Relaxed surfaces of BaPtSi (P213)

Miller indices refer to the conventional cell with roughly a = 6.7 Å. A slab's termination, or an adsorbate's site, needn't be the most stable one. Unless it was free, the lattice is the bulk crystal's, which may come from another functional.

A (110) slab (12 Ba, 12 Pt and 12 Si atoms), relaxed in r2SCAN+rVV10:
36
Lattice="6.6507 0 0 0 9.4055 0 0 0 29.6974" pbc="T T F"
Ba 5.776 7.407 8.041
Ba 4.249 3.309 8.842
Si 2.325 6.105 9.001
Pt 6.091 0.892 9.422
Pt 0.597 4.769 9.792
Si 1.111 2.486 9.876
Pt 3.951 7.021 10.41
Si 4.176 9.38 10.369
Pt 2.696 1.525 11.344
Si 5.644 5.6 11.307
Ba 0.952 8.334 11.327
Ba 2.415 4.714 12.41
Ba 5.726 2.374 12.6
Si 2.288 1.441 13.688
Pt 6.015 5.589 13.663
Ba 4.223 8.12 13.662
Pt 0.61 0.005 14.555
Si 1.014 7.055 14.578
Pt 3.935 2.346 15.142
Si 4.339 4.702 15.12
Si 5.614 0.91 16.01
Ba 0.898 3.637 16.035
Pt 2.69 6.168 16.034
Ba 2.4 9.382 17.098
Ba 5.74 7.043 17.287
Pt 6.021 0.827 18.353
Ba 4.277 3.423 18.371
Si 2.318 6.157 18.39
Si 0.851 2.377 19.328
Pt 0.626 4.736 19.287
Si 4.437 9.271 19.821
Pt 3.923 6.988 19.905
Pt 2.765 1.459 20.275
Si 5.65 5.652 20.697
Ba 0.924 8.448 20.855
Ba 2.45 4.35 21.656

A (210) slab (16 Ba, 16 Pt and 16 Si atoms), relaxed in r2SCAN+rVV10:
48
Lattice="6.6507 0 0 0 14.8715 0 0 0 27.1396" pbc="T T F"
Pt 6.015 14.079 8.532
Ba 4.182 1.635 8.581
Pt 4.204 10.637 8.617
Si 5.66 8.805 8.73
Ba 5.76 5.445 8.759
Si 4.055 12.916 9.005
Ba 0.925 11.554 9.14
Si 1.039 0.636 9.283
Ba 2.465 7.844 9.324
Si 2.34 4.383 9.562
Pt 0.63 2.819 9.945
Pt 2.569 14.076 10.38
Pt 6.088 8.165 10.923
Pt 4.004 4.74 11.196
Si 5.646 3.077 11.631
Ba 4.203 10.658 11.716
Ba 5.697 14.439 11.797
Si 4.356 6.951 11.965
Si 1.023 9.392 12.184
Ba 2.422 1.912 12.385
Ba 0.952 5.655 12.49
Si 2.279 13.256 12.566
Pt 0.591 11.62 12.895
Pt 2.699 8.075 13.271
Pt 6.024 2.335 13.868
Pt 3.917 13.661 14.245
Ba 4.277 4.755 14.649
Si 5.604 12.025 14.574
Ba 5.748 8.498 14.754
Si 4.349 1.018 14.956
Si 1.03 3.459 15.174
Ba 2.372 10.842 15.343
Ba 0.877 14.624 15.423
Si 2.32 7.333 15.508
Pt 0.679 5.67 15.944
Pt 2.763 2.245 16.217
Pt 5.895 11.205 16.759
Pt 3.955 7.591 17.194
Si 5.665 6.027 17.578
Ba 5.79 2.566 17.816
Si 4.364 9.774 17.857
Ba 4.251 13.727 18
Si 0.73 12.366 18.135
Si 2.335 1.605 18.41
Ba 2.435 4.965 18.38
Pt 0.879 14.645 18.522
Ba 0.857 8.775 18.558
Pt 2.689 11.202 18.607

A (100) slab (8 Ba, 8 Pt and 8 Si atoms), relaxed in r2SCAN+rVV10:
24
Lattice="6.6507 0 0 0 6.6507 0 0 0 27.8545" pbc="T T F"
Ba 4.275 5.672 7.952
Pt 0.293 0.5 8.205
Si 5.626 2.389 8.356
Ba 2.403 2.374 9.626
Si 1.112 5.551 9.652
Pt 6.026 3.987 9.979
Pt 2.766 6.033 11.242
Ba 5.78 0.901 11.517
Si 4.379 4.354 11.63
Si 2.324 1.024 12.901
Ba 0.936 4.221 13.024
Pt 3.982 2.699 13.287
Pt 0.656 0.626 14.568
Ba 4.261 5.755 14.831
Si 5.65 2.301 14.954
Si 1.054 5.622 16.225
Ba 2.454 2.425 16.338
Pt 6.091 3.944 16.613
Pt 2.701 5.989 17.875
Ba 5.728 0.951 18.229
Si 4.437 4.425 18.203
Si 2.3 0.937 19.499
Pt 3.619 2.825 19.649
Ba 0.949 4.304 19.903

A (201) slab (16 Ba, 16 Pt and 16 Si atoms), relaxed in r2SCAN+rVV10:
48
Lattice="6.6507 0 0 0 14.8715 0 0 0 27.1209" pbc="T T F"
Si 2.325 13.237 8.176
Si 4.12 1.909 8.38
Ba 4.466 10.709 8.536
Ba 2.428 7.036 8.619
Pt 2.756 3.706 8.907
Pt 3.985 14.56 8.972
Ba 0.793 1.198 9.143
Pt 0.618 12.136 9.237
Ba 5.74 4.849 9.541
Pt 6.125 8.255 9.709
Si 1.143 9.917 9.854
Si 5.628 13.471 10.297
Si 2.199 4.43 11.006
Si 4.339 7.85 11.16
Pt 2.755 9.562 11.551
Ba 2.417 12.983 11.615
Ba 4.181 1.756 11.775
Pt 3.966 5.668 12
Pt 0.57 3.246 12.213
Ba 0.881 7.182 12.456
Ba 5.765 10.806 12.486
Pt 5.997 14.215 12.533
Si 0.978 1.025 12.932
Si 5.629 4.597 13.338
Si 2.304 10.275 13.783
Si 4.303 13.846 14.189
Pt 2.671 0.657 14.588
Ba 2.439 4.066 14.635
Ba 4.206 7.689 14.665
Pt 3.896 11.625 14.908
Pt 0.641 9.204 15.121
Ba 0.856 13.116 15.346
Ba 5.742 1.889 15.506
Pt 6.081 5.31 15.569
Si 1.013 7.022 15.961
Si 5.524 10.442 16.115
Si 2.303 1.4 16.824
Si 4.468 4.954 17.267
Pt 2.8 6.617 17.412
Ba 2.415 10.022 17.579
Pt 3.943 2.736 17.884
Ba 4.119 13.674 17.977
Pt 0.66 0.312 18.149
Pt 6.081 11.166 18.214
Ba 5.754 7.835 18.501
Ba 1.141 4.163 18.585
Si 0.794 12.962 18.741
Si 5.651 1.635 18.945
